Relaxed structures: Im-3m Cr(100) on Fm-3m MgO(100)

5 cells of Cr(100) on 5 of MgO(100), with [01-2] along [01-3]; the film is strained by +0.3% and +0.3% in the plane and −0.3% along its normal. The learned potential PET-MAD placed the film on the substrate, for up to three pairs of terminations. DFT then relaxed up to 6 Å on each side of the interface, with the rest of the substrate held and the rest of the film rigid, and the same atoms of each slab alone.

The interface (Cr40Mg45O45), relaxed in r2SCAN+rVV10:
130
Lattice="2.9591 5.9181 0 -5.9181 2.9591 0 0 0 43.2" pbc="T T F"
O -1.482 1.479 6.711
Mg -2.962 2.959 6.727
Mg -0.003 2.959 6.727
O -4.441 4.438 6.711
O -1.482 4.438 6.711
O 1.477 4.438 6.711
Mg -2.962 5.918 6.727
Mg -0.003 5.918 6.727
Mg 2.956 5.918 6.727
O -1.482 7.397 6.711
Mg -1.482 1.479 8.815
O -2.962 2.958 8.834
O -0.003 2.959 8.834
Mg -4.441 4.439 8.815
Mg -1.482 4.439 8.815
Mg 1.477 4.439 8.815
O -2.962 5.918 8.834
O -0.003 5.918 8.834
O 2.956 5.918 8.834
Mg -1.482 7.397 8.815
O -1.481 1.479 10.927
Mg -2.961 2.959 10.91
Mg -0.002 2.959 10.91
O -4.44 4.438 10.927
O -1.481 4.438 10.927
O 1.478 4.438 10.927
Mg -2.961 5.918 10.91
Mg -0.002 5.918 10.91
Mg 2.957 5.918 10.91
O -1.481 7.397 10.927
O 0 0 13.01
Mg -1.48 1.48 13.01
O -2.959 2.959 13.01
O 0 2.959 13.01
Mg -4.439 4.439 13.01
Mg -1.48 4.439 13.01
Mg 1.48 4.439 13.01
O -2.959 5.918 13.01
O 0 5.918 13.01
Mg -1.48 7.398 13.01
Mg 0 0 15.102
O -1.48 1.48 15.102
Mg -2.959 2.959 15.102
Mg 0 2.959 15.102
O -4.439 4.439 15.102
O -1.48 4.439 15.102
O 1.48 4.439 15.102
Mg -2.959 5.918 15.102
Mg 0 5.918 15.102
O -1.48 7.398 15.102
O 0 0 17.195
Mg -1.48 1.48 17.195
O -2.959 2.959 17.195
O 0 2.959 17.195
Mg -4.439 4.439 17.195
Mg -1.48 4.439 17.195
Mg 1.48 4.439 17.195
O -2.959 5.918 17.195
O 0 5.918 17.195
Mg -1.48 7.398 17.195
Mg 0 0.001 19.3
O -1.477 1.48 19.296
Mg -2.964 2.957 19.294
Mg 0.002 2.957 19.293
O -4.44 4.436 19.296
O -1.48 4.44 19.296
O 1.48 4.444 19.297
Mg -2.962 5.923 19.294
Mg 0.002 5.923 19.294
O -1.484 7.399 19.297
O -0.001 0.003 21.447
Mg -1.484 1.49 21.401
O 0.007 2.94 21.385
O -2.981 2.952 21.387
Mg -4.433 4.444 21.402
Mg -1.481 4.441 21.377
Mg 1.471 4.438 21.403
O -2.97 5.939 21.386
O 0.018 5.931 21.386
Mg -1.478 7.392 21.408
O -1.481 4.441 23.375
Mg -5.917 2.96 23.545
Mg -2.97 2.99 23.486
Mg -0.027 2.951 23.483
O 1.428 4.42 23.549
Mg -2.938 5.93 23.482
Mg 0.014 5.892 23.485
O -1.504 1.534 23.563
O -4.392 4.462 23.56
O -1.462 7.35 23.562
Cr -1.709 2.229 25.882
Cr 0.716 4.225 25.898
Cr -3.722 4.667 25.885
Cr -1.28 6.669 25.874
Cr 2.939 5.926 26.233
Cr -1.501 4.45 27.315
Cr 0.276 2.108 27.425
Cr -3.844 2.675 27.424
Cr 0.841 6.227 27.422
Cr -3.278 6.788 27.421
Cr -1.792 2.384 28.888
Cr 0.563 4.16 28.891
Cr -3.568 4.741 28.888
Cr -1.211 6.516 28.885
Cr -0.021 0.011 28.982
Cr 0.275 2.089 30.384
Cr -3.864 2.674 30.383
Cr -1.502 4.45 30.372
Cr 0.859 6.227 30.383
Cr -3.279 6.812 30.382
Cr -0.023 0.012 31.861
Cr -1.799 2.379 31.861
Cr 0.568 4.155 31.861
Cr -3.574 4.746 31.861
Cr -1.207 6.522 31.861
Cr 0.273 2.083 33.332
Cr -3.87 2.675 33.332
Cr -1.503 4.45 33.332
Cr 0.864 6.226 33.332
Cr -3.278 6.818 33.332
Cr -0.023 0.012 34.803
Cr -1.799 2.379 34.803
Cr 0.568 4.155 34.803
Cr -3.574 4.746 34.803
Cr -1.207 6.522 34.803
Cr 0.273 2.083 36.273
Cr -3.87 2.675 36.273
Cr -1.503 4.45 36.273
Cr 0.864 6.226 36.273
Cr -3.278 6.818 36.273

The strained slab of Im-3m Cr(100) alone (Cr40), relaxed in r2SCAN+rVV10:
40
Lattice="2.9591 5.9181 0 -5.9181 2.9591 0 0 0 24" pbc="T T F"
Cr -0.329 0.542 6.838
Cr -2.105 2.91 6.838
Cr 0.262 4.685 6.838
Cr -3.88 5.277 6.838
Cr -1.513 7.052 6.838
Cr -0.034 2.614 8.3
Cr -4.176 3.205 8.3
Cr -1.809 4.981 8.3
Cr 0.558 6.756 8.3
Cr -3.584 7.348 8.3
Cr -0.329 0.542 9.787
Cr -2.105 2.91 9.787
Cr 0.262 4.685 9.787
Cr -3.88 5.277 9.787
Cr -1.513 7.052 9.787
Cr -0.034 2.614 11.262
Cr -4.176 3.205 11.262
Cr -1.809 4.981 11.262
Cr 0.558 6.756 11.262
Cr -3.584 7.348 11.262
Cr -0.329 0.542 12.735
Cr -2.105 2.91 12.735
Cr 0.262 4.685 12.735
Cr -3.88 5.277 12.735
Cr -1.513 7.052 12.735
Cr -0.034 2.614 14.206
Cr -4.176 3.205 14.206
Cr -1.809 4.981 14.206
Cr 0.558 6.756 14.206
Cr -3.584 7.348 14.206
Cr -0.329 0.542 15.677
Cr -2.105 2.91 15.677
Cr 0.262 4.685 15.677
Cr -3.88 5.277 15.677
Cr -1.513 7.052 15.677
Cr -0.034 2.614 17.148
Cr -4.176 3.205 17.148
Cr -1.809 4.981 17.148
Cr 0.558 6.756 17.148
Cr -3.584 7.348 17.148
